Relaxed structures: Im-3m V(110) on P63/mmc InSe(0001)

7 cells of V(110) on 3 of InSe(0001), with [1-10] along [11-20]; the film is strained by +0.3% and −4.4% in the plane and +3.5% along its normal. The learned potential PET-MAD placed the film on the substrate, for up to three pairs of terminations. DFT then relaxed up to 6 Å on each side of the interface, with the rest of the substrate held and the rest of the film rigid, and the same atoms of each slab alone.

The interface (In18Se18V42), relaxed in r2SCAN+rVV10:
78
Lattice="4.0256 0 0 -2.0128 10.4589 0 0 0 50.4" pbc="T T F"
Se 0.006 2.33 7.647
Se 2.019 5.816 7.647
Se 0.006 9.303 7.647
In 2.019 1.17 8.916
In 0.006 4.656 8.916
In 2.019 8.142 8.916
In 2.013 1.162 11.714
In 0 4.648 11.714
In 2.013 8.135 11.714
Se 0 2.324 12.982
Se 2.013 5.811 12.982
Se 0 9.297 12.982
Se 2.013 1.162 16.111
Se 0 4.648 16.111
Se 2.013 8.135 16.111
In 0 2.324 17.378
In 2.013 5.811 17.378
In 0 9.297 17.378
In 0 2.324 20.169
In 2.013 5.811 20.169
In 0 9.297 20.169
Se 2.013 1.162 21.437
Se 0 4.648 21.437
Se 2.013 8.135 21.437
Se 0 2.324 24.566
Se 2.013 5.811 24.566
Se 0 9.297 24.566
In 2.012 1.155 25.89
In 0.001 4.648 25.899
In 2.013 8.169 25.861
In 2.081 3.172 28.109
In 1.937 6.213 28.061
In 2.022 10.267 28.168
Se 0.042 2.562 30.183
Se -0.047 5.937 30.162
Se 0.007 9.25 30.163
V 2.027 2.901 32.006
V 0.008 4.384 32.001
V 2.002 5.929 31.995
V -0.001 7.493 31.994
V 2.017 9.004 32.001
V 2.022 0.034 32.244
V 0.008 1.387 32.3
V 2.016 4.448 34.129
V 0.003 5.94 34.114
V 2.016 7.437 34.118
V 0.007 2.972 34.217
V 0.007 8.914 34.201
V 2.02 1.492 34.315
V 2.023 10.393 34.326
V 2.018 5.945 36.306
V 0.007 7.421 36.346
V 0.009 1.475 36.433
V 2.016 2.993 36.407
V 0.006 4.468 36.357
V 2.026 8.893 36.398
V 0.01 10.411 36.434
V 2.023 1.46 38.598
V 0.01 2.954 38.598
V 2.023 4.448 38.598
V 0.01 5.942 38.598
V 2.023 7.436 38.598
V 0.01 8.93 38.598
V -2.003 10.424 38.598
V 0.012 1.457 40.78
V 2.025 2.951 40.78
V 0.012 4.445 40.78
V 2.025 5.939 40.78
V 0.012 7.434 40.78
V 2.025 8.928 40.78
V 0.012 10.422 40.78
V 2.025 1.456 42.818
V 0.012 2.95 42.818
V 2.025 4.444 42.818
V 0.012 5.938 42.818
V 2.025 7.432 42.818
V 0.012 8.926 42.818
V -2 10.42 42.818

The strained slab of Im-3m V(110) alone (V42), relaxed in r2SCAN+rVV10:
42
Lattice="4.0256 0 0 -2.0128 10.4589 0 0 0 24" pbc="T T F"
V 0.006 1.463 6.618
V 2.019 2.958 6.618
V 0.005 4.452 6.618
V 2.018 5.946 6.618
V 0.005 7.44 6.618
V 2.018 8.934 6.618
V 0.005 10.428 6.618
V 2.018 1.464 8.688
V 0.006 2.958 8.688
V 2.018 4.452 8.688
V 0.005 5.946 8.688
V 2.017 7.44 8.688
V 0.005 8.934 8.688
V 2.018 10.428 8.688
V 0.006 1.464 10.854
V 2.018 2.958 10.854
V 0.005 4.452 10.854
V 2.017 5.946 10.854
V 0.005 7.44 10.854
V 2.018 8.934 10.854
V 0.005 10.429 10.854
V 2.018 1.463 13.08
V 0.005 2.957 13.08
V 2.018 4.452 13.08
V 0.005 5.946 13.08
V 2.018 7.44 13.08
V 0.005 8.934 13.08
V 2.018 10.428 13.08
V 0.007 1.461 15.262
V 2.02 2.955 15.262
V 0.007 4.449 15.262
V 2.02 5.943 15.262
V 0.007 7.437 15.262
V 2.02 8.931 15.262
V 0.007 10.426 15.262
V 2.02 1.46 17.3
V 0.008 2.954 17.3
V 2.02 4.448 17.3
V 0.008 5.942 17.3
V 2.02 7.436 17.3
V 0.008 8.93 17.3
V -2.005 10.424 17.3
